Relaxed structures from a DFT study of Mo(cyclo[CCHCHCHCHCH]) adsorbed on Si-terminated tetragonal MoSi2(112) precovered with 9.7 Si per nm²

They can include metastable forms and reference structures, such as a clean host or a free molecule. Learned potentials proposed many of the starting structures, and made any amorphous part.

A slab (C6H5Mo25Si72), relaxed in rev-vdW-DF2 with the first 48 atoms held:
108
Lattice="12.8556 0 0 -3.222 9.6417 0 0 0 27.5" pbc="T T F"
Si 3.178 3.18 6
Si 9.606 3.18 6
Si -0.039 6.394 6
Si 6.389 6.394 6
Si 3.172 9.608 6
Si 9.6 9.608 6
Si 5.609 2.397 6.673
Si 12.036 2.397 6.673
Si 2.392 5.611 6.673
Si 8.82 5.611 6.673
Si -0.825 8.825 6.673
Si 5.603 8.825 6.673
Mo 1.581 1.583 7.321
Mo 8.009 1.583 7.321
Mo 4.793 4.797 7.321
Mo 11.22 4.797 7.321
Mo 1.576 8.011 7.321
Mo 8.004 8.011 7.321
Si 3.982 0.769 7.968
Si 10.41 0.769 7.968
Si 0.765 3.983 7.968
Si 7.193 3.983 7.968
Si 3.977 7.197 7.968
Si 10.404 7.197 7.968
Si 3.196 3.199 8.641
Si 9.624 3.199 8.641
Si -0.02 6.413 8.641
Si 6.407 6.413 8.641
Si 3.191 9.627 8.641
Si 9.619 9.627 8.641
Mo 5.597 2.385 9.289
Mo 12.024 2.385 9.289
Mo 2.38 5.599 9.289
Mo 8.808 5.599 9.289
Mo -0.836 8.813 9.289
Mo 5.591 8.813 9.289
Si 1.57 1.571 9.937
Si 7.997 1.571 9.937
Si 4.781 4.785 9.937
Si 11.209 4.785 9.937
Si 1.564 7.999 9.937
Si 7.992 7.999 9.937
Si 4 0.787 10.609
Si 10.428 0.787 10.609
Si 0.784 4.001 10.609
Si 7.212 4.001 10.609
Si 3.995 7.215 10.609
Si 10.423 7.215 10.609
Mo 3.185 3.191 11.273
Mo 9.62 3.196 11.252
Mo -0.02 6.397 11.335
Mo 6.383 6.417 11.312
Mo 3.179 9.611 11.277
Mo 9.61 9.599 11.283
Si 5.599 2.388 11.947
Si 12.023 2.364 11.941
Si 2.386 5.601 11.924
Si -0.843 8.804 11.914
Si 5.586 8.811 11.906
Si 8.8 5.617 11.958
Si 1.605 1.552 12.523
Si 8 1.597 12.478
Si 11.209 4.801 12.5
Si 4.814 4.813 12.555
Si 1.593 8.018 12.583
Si 8.001 8.015 12.587
Mo 3.986 0.793 13.189
Mo 10.372 0.787 13.183
Mo 0.852 3.958 13.244
Mo 7.281 4.022 13.203
Mo 3.961 7.23 13.262
Mo 10.438 7.217 13.309
Si 3.271 3.173 13.819
Si 9.653 3.181 13.773
Si 9.585 9.627 13.845
Si 6.346 0.027 13.85
Si -0.174 6.175 14.043
Si 6.374 6.463 13.963
Si 2.299 5.622 14.547
Si -0.434 8.624 14.526
Si 8.67 5.715 14.617
Si 5.632 8.891 14.626
Si 8 1.672 14.905
Si -1.104 3.669 14.879
Si 5.413 3.846 14.887
Si 0.976 1.967 14.955
Mo 8.024 8.15 15.173
Si 11.485 1.23 15.506
Si 5.423 1.53 15.623
Si 4.275 5.937 15.648
Si 10.71 5.687 15.727
Si 3.093 1.113 15.756
Si 3.153 8.103 15.776
Si 0.882 7.126 16.049
Si -2.49 7.955 16.002
Si 9.748 0.069 16.759
H 6.173 6.69 16.912
Si -0.556 8.768 17.07
C 7.12 6.923 17.402
C 7.513 8.279 17.546
H 7.453 4.853 17.956
C 7.793 5.884 18.083
C 8.625 8.541 18.408
H 8.973 9.572 18.527
C 8.847 6.181 18.927
C 9.253 7.522 19.1
H 9.36 5.383 19.467
H 10.091 7.755 19.759

A slab (C6H5Mo25Si72), relaxed in rev-vdW-DF2 with the first 48 atoms held:
108
Lattice="12.8556 0 0 -3.222 9.6417 0 0 0 27.5" pbc="T T F"
Si 3.178 3.18 6
Si 9.606 3.18 6
Si -0.039 6.394 6
Si 6.389 6.394 6
Si 3.172 9.608 6
Si 9.6 9.608 6
Si 5.609 2.397 6.673
Si 12.036 2.397 6.673
Si 2.392 5.611 6.673
Si 8.82 5.611 6.673
Si -0.825 8.825 6.673
Si 5.603 8.825 6.673
Mo 1.581 1.583 7.321
Mo 8.009 1.583 7.321
Mo 4.793 4.797 7.321
Mo 11.22 4.797 7.321
Mo 1.576 8.011 7.321
Mo 8.004 8.011 7.321
Si 3.982 0.769 7.968
Si 10.41 0.769 7.968
Si 0.765 3.983 7.968
Si 7.193 3.983 7.968
Si 3.977 7.197 7.968
Si 10.404 7.197 7.968
Si 3.196 3.199 8.641
Si 9.624 3.199 8.641
Si -0.02 6.413 8.641
Si 6.407 6.413 8.641
Si 3.191 9.627 8.641
Si 9.619 9.627 8.641
Mo 5.597 2.385 9.289
Mo 12.024 2.385 9.289
Mo 2.38 5.599 9.289
Mo 8.808 5.599 9.289
Mo -0.836 8.813 9.289
Mo 5.591 8.813 9.289
Si 1.57 1.571 9.937
Si 7.997 1.571 9.937
Si 4.781 4.785 9.937
Si 11.209 4.785 9.937
Si 1.564 7.999 9.937
Si 7.992 7.999 9.937
Si 4 0.787 10.609
Si 10.428 0.787 10.609
Si 0.784 4.001 10.609
Si 7.212 4.001 10.609
Si 3.995 7.215 10.609
Si 10.423 7.215 10.609
Mo 3.185 3.191 11.273
Mo 9.62 3.196 11.252
Mo -0.02 6.397 11.335
Mo 6.383 6.417 11.313
Mo 3.18 9.611 11.277
Mo 9.61 9.599 11.283
Si 5.599 2.389 11.947
Si 12.024 2.364 11.941
Si 2.386 5.601 11.924
Si -0.843 8.804 11.914
Si 5.586 8.811 11.906
Si 8.8 5.617 11.959
Si 1.605 1.552 12.523
Si 7.999 1.597 12.478
Si 11.209 4.801 12.501
Si 4.813 4.813 12.555
Si 1.593 8.018 12.583
Si 8.001 8.015 12.587
Mo 3.987 0.793 13.188
Mo 10.371 0.787 13.182
Mo 0.853 3.958 13.244
Mo 7.282 4.022 13.204
Mo 3.962 7.231 13.261
Mo 10.438 7.217 13.31
Si 6.346 0.027 13.85
Si 3.271 3.173 13.819
Si 9.653 3.181 13.773
Si 9.585 9.627 13.846
Si -0.172 6.176 14.043
Si 6.373 6.462 13.966
Si 2.302 5.623 14.549
Si -0.434 8.625 14.526
Si 8.67 5.715 14.619
Si 5.632 8.889 14.622
Si 8 1.672 14.905
Si -1.104 3.672 14.879
Si 5.413 3.845 14.887
Si 0.975 1.967 14.956
Mo 8.024 8.152 15.174
Si 11.483 1.233 15.506
Si 5.424 1.531 15.622
Si 4.281 5.94 15.649
Si 10.711 5.689 15.727
Si 3.094 1.113 15.756
Si 3.154 8.104 15.776
Si 0.883 7.126 16.048
Si -2.488 7.957 16
Si 9.742 0.071 16.752
H 6.195 6.677 16.927
Si -0.555 8.769 17.069
C 7.136 6.929 17.419
C 7.513 8.291 17.548
H 7.497 4.87 17.998
C 7.822 5.907 18.114
C 8.62 8.577 18.408
H 8.956 9.614 18.514
C 8.87 6.227 18.956
C 9.26 7.575 19.114
H 9.392 5.443 19.508
H 10.094 7.827 19.772

A slab (C6H5Mo25Si72), relaxed in rev-vdW-DF2 with the first 48 atoms held:
108
Lattice="12.8556 0 0 -3.222 9.6417 0 0 0 27.5" pbc="T T F"
Si 3.178 3.18 6
Si 9.606 3.18 6
Si -0.039 6.394 6
Si 6.389 6.394 6
Si 3.172 9.608 6
Si 9.6 9.608 6
Si 5.609 2.397 6.673
Si 12.036 2.397 6.673
Si 2.392 5.611 6.673
Si 8.82 5.611 6.673
Si -0.825 8.825 6.673
Si 5.603 8.825 6.673
Mo 1.581 1.583 7.321
Mo 8.009 1.583 7.321
Mo 4.793 4.797 7.321
Mo 11.22 4.797 7.321
Mo 1.576 8.011 7.321
Mo 8.004 8.011 7.321
Si 3.982 0.769 7.968
Si 10.41 0.769 7.968
Si 0.765 3.983 7.968
Si 7.193 3.983 7.968
Si 3.977 7.197 7.968
Si 10.404 7.197 7.968
Si 3.196 3.199 8.641
Si 9.624 3.199 8.641
Si -0.02 6.413 8.641
Si 6.407 6.413 8.641
Si 3.191 9.627 8.641
Si 9.619 9.627 8.641
Mo 5.597 2.385 9.289
Mo 12.024 2.385 9.289
Mo 2.38 5.599 9.289
Mo 8.808 5.599 9.289
Mo -0.836 8.813 9.289
Mo 5.591 8.813 9.289
Si 1.57 1.571 9.937
Si 7.997 1.571 9.937
Si 4.781 4.785 9.937
Si 11.209 4.785 9.937
Si 1.564 7.999 9.937
Si 7.992 7.999 9.937
Si 4 0.787 10.609
Si 10.428 0.787 10.609
Si 0.784 4.001 10.609
Si 7.212 4.001 10.609
Si 3.995 7.215 10.609
Si 10.423 7.215 10.609
Mo 9.6 3.189 11.238
Mo 3.177 9.622 11.248
Mo 3.175 3.183 11.281
Mo -0.029 6.406 11.315
Mo 6.409 6.393 11.278
Mo 9.622 9.596 11.347
Si 5.606 2.377 11.947
Si -0.842 8.819 11.902
Si 5.579 8.831 11.889
Si 12.039 2.358 11.973
Si 2.372 5.574 12.04
Si 8.799 5.592 11.969
Si 7.981 1.537 12.542
Si 11.253 4.761 12.457
Si 1.595 1.55 12.594
Si 4.755 4.83 12.555
Si 1.648 8.031 12.56
Si 8.026 8.003 12.594
Mo 4.008 0.798 13.174
Mo 10.415 0.826 13.152
Mo 4.057 7.261 13.177
Mo 0.797 3.95 13.259
Mo 7.24 4.023 13.277
Mo -2.365 7.17 13.353
Si 9.581 3.178 13.716
Si 3.215 3.188 13.804
Si 0.053 6.313 13.811
Si 6.386 6.312 13.806
Si 3.122 9.604 13.883
Si 9.52 9.588 14.055
Si 6.127 8.524 14.393
Si -0.466 8.63 14.475
Si 10.964 4.827 14.817
Si 8.75 5.608 14.783
Si 7.576 1.864 14.953
Si 5.197 4.128 14.979
Si 11.294 1.929 15.161
Si 1.003 2.043 15.165
Si 3.719 5.926 15.325
Si 5.206 1.822 15.393
Si 1.49 5.061 15.459
Si 1.287 7.455 15.737
Si 8.909 7.739 15.718
Si 3.044 1.004 15.75
Si 9.404 0.624 15.937
Si 3.51 8.238 15.88
Mo -0.404 3.697 16.424
Si -1.887 7.112 16.656
Si -0.209 8.634 17.116
H 9.613 4.377 17.344
C -1.363 5.493 17.626
C 10.646 4.316 17.694
C -0.045 5.326 18.127
H 0.642 6.174 18.11
H 10.434 2.24 18.284
C 11.11 3.096 18.253
C -0.398 2.938 18.637
C 0.465 4.068 18.562
H 1.507 3.99 18.871
H -0.032 1.976 18.994

A slab (Mo24Si72), relaxed in rev-vdW-DF2 with the first 48 atoms held:
96
Lattice="12.8556 0 0 -3.222 9.6417 0 0 0 27.5" pbc="T T F"
Si 3.178 3.18 6
Si 9.606 3.18 6
Si -0.039 6.394 6
Si 6.389 6.394 6
Si 3.172 9.608 6
Si 9.6 9.608 6
Si 5.609 2.397 6.673
Si 12.036 2.397 6.673
Si 2.392 5.611 6.673
Si 8.82 5.611 6.673
Si -0.825 8.825 6.673
Si 5.603 8.825 6.673
Mo 1.581 1.583 7.321
Mo 8.009 1.583 7.321
Mo 4.793 4.797 7.321
Mo 11.22 4.797 7.321
Mo 1.576 8.011 7.321
Mo 8.004 8.011 7.321
Si 3.982 0.769 7.968
Si 10.41 0.769 7.968
Si 0.765 3.983 7.968
Si 7.193 3.983 7.968
Si 3.977 7.197 7.968
Si 10.404 7.197 7.968
Si 3.196 3.199 8.641
Si 9.624 3.199 8.641
Si -0.02 6.413 8.641
Si 6.407 6.413 8.641
Si 3.191 9.627 8.641
Si 9.619 9.627 8.641
Mo 5.597 2.385 9.289
Mo 12.024 2.385 9.289
Mo 2.38 5.599 9.289
Mo 8.808 5.599 9.289
Mo -0.836 8.813 9.289
Mo 5.591 8.813 9.289
Si 1.57 1.571 9.937
Si 7.997 1.571 9.937
Si 4.781 4.785 9.937
Si 11.209 4.785 9.937
Si 1.564 7.999 9.937
Si 7.992 7.999 9.937
Si 4 0.787 10.609
Si 10.428 0.787 10.609
Si 0.784 4.001 10.609
Si 7.212 4.001 10.609
Si 3.995 7.215 10.609
Si 10.423 7.215 10.609
Mo 3.172 3.184 11.264
Mo 9.618 3.185 11.252
Mo -0.025 6.407 11.341
Mo 6.395 6.405 11.318
Mo 3.185 9.613 11.277
Mo 9.606 9.607 11.288
Si 5.6 2.372 11.936
Si 12.041 2.379 11.941
Si 2.377 5.599 11.932
Si 8.812 5.595 11.899
Si -0.846 8.823 11.918
Si 5.582 8.827 11.876
Si 8.018 1.561 12.513
Si 4.784 4.805 12.514
Si 11.205 4.806 12.524
Si 1.579 1.538 12.576
Si 1.611 8.028 12.576
Si 8.02 8.006 12.635
Mo 4.003 0.796 13.199
Mo 10.432 0.816 13.192
Mo 7.267 3.982 13.226
Mo 3.994 7.243 13.235
Mo 0.837 4.005 13.277
Mo -2.412 7.223 13.255
Si 3.223 3.165 13.779
Si 9.662 3.205 13.763
Si 6.379 0.024 13.883
Si 9.541 9.626 13.907
Si -0.128 6.259 13.975
Si 6.284 6.304 14.024
Si 8.594 5.754 14.43
Si 6.002 8.623 14.38
Si -0.418 8.611 14.547
Si 2.436 5.637 14.574
Si 7.629 1.897 14.933
Si 5.266 3.906 14.878
Si 0.969 2.021 14.98
Si -1.298 4.166 14.971
Si 11.453 1.816 15.4
Si 5.292 1.674 15.591
Si 2.994 8.043 15.684
Si 3.054 1.105 15.75
Si 4.427 6.076 15.776
Si 10.283 6.004 15.902
Si -2.665 8.325 15.903
Si 9.421 0.675 15.972
Si 0.784 7.032 16.092
Si -0.609 8.79 17.033
